Relaxed crystal structures

Sc2Se3 (Immm), relaxed in r2SCAN:
{"group": "Immm", "cell": {"a": 3.826, "b": 11.885, "c": 5.39}, "sites": [["Sc", "4g", 0, 0.339, 0], ["Se", "2c", 0.5, 0.5, 0], ["Se", "4h", 0, 0.3193, 0.5]]}

Sc2Se3 (R-3m), relaxed in r2SCAN:
{"group": "R-3m", "cell": {"a": 3.876, "c": 28.86}, "sites": [["Sc", "6c", 0, 0, 0.3951], ["Se", "3a", 0, 0, 0], ["Se", "6c", 0, 0, 0.2255]]}

Sc2Se3 (C2/m), relaxed in r2SCAN:
{"group": "C2/m", "cell": {"a": 6.67, "b": 11.543, "c": 6.666, "beta": 109.55}, "sites": [["Sc", "2b", 0, 0.5, 0], ["Sc", "2c", 0, 0, 0.5], ["Sc", "4h", 0, 0.6661, 0.5], ["Se", "4i", 0.2565, 0, 0.2515], ["Se", "8j", 0.2487, 0.3362, 0.2553]]}

Sc2Se3 (R-3), relaxed in r2SCAN:
{"group": "R-3", "cell": {"a": 6.689, "c": 19.095}, "sites": [["Sc", "3a", 0, 0, 0], ["Sc", "3b", 0, 0, 0.5], ["Sc", "6c", 0, 0, 0.3222], ["Se", "18f", 0.343, 0.9914, 0.2531]]}

Sc2Se3 (R-3), relaxed in PBEsol:
{"group": "R-3", "cell": {"a": 6.594, "c": 18.916}, "sites": [["Sc", "3a", 0, 0, 0], ["Sc", "3b", 0, 0, 0.5], ["Sc", "6c", 0, 0, 0.3239], ["Se", "18f", 0.3421, 0.994, 0.252]]}

Sc2Se3 (P-31m), relaxed in r2SCAN:
{"group": "P-31m", "cell": {"a": 6.599, "c": 6.453}, "sites": [["Sc", "1a", 0, 0, 0], ["Sc", "1b", 0, 0, 0.5], ["Sc", "2c", "1/3", "2/3", 0], ["Se", "6k", 0.3304, 0, 0.2447]]}
